Relaxed crystal structures

LaScS3 (Cmcm), relaxed in r2SCAN:
{"group": "Cmcm", "cell": {"a": 3.866, "b": 12.317, "c": 9.364}, "sites": [["La", "4c", 0, 0.745, 0.25], ["Sc", "4a", 0, 0, 0], ["S", "4c", 0, 0.0747, 0.25], ["S", "8f", 0, 0.3626, 0.0572]]}

LaAsS (Pnma), relaxed in r2SCAN:
{"group": "Pnma", "cell": {"a": 17.788, "b": 3.972, "c": 4.08}, "sites": [["La", "4c", 0.1464, 0.25, 0.7299], ["S", "4c", 0.3142, 0.25, 0.7328], ["As", "4c", 0.0025, 0.25, 0.1982]]}

LaRhS3 (Cmcm), relaxed in r2SCAN:
{"group": "Cmcm", "cell": {"a": 3.848, "b": 11.1, "c": 9.129}, "sites": [["La", "4c", 0, 0.7685, 0.25], ["Rh", "4a", 0, 0, 0], ["S", "4c", 0, 0.0735, 0.25], ["S", "8f", 0, 0.369, 0.0346]]}

LaIrS3 (Cmcm), relaxed in r2SCAN:
{"group": "Cmcm", "cell": {"a": 3.848, "b": 11.16, "c": 9.081}, "sites": [["La", "4c", 0, 0.7719, 0.25], ["Ir", "4a", 0, 0, 0], ["S", "4c", 0, 0.0766, 0.25], ["S", "8f", 0, 0.3701, 0.0336]]}
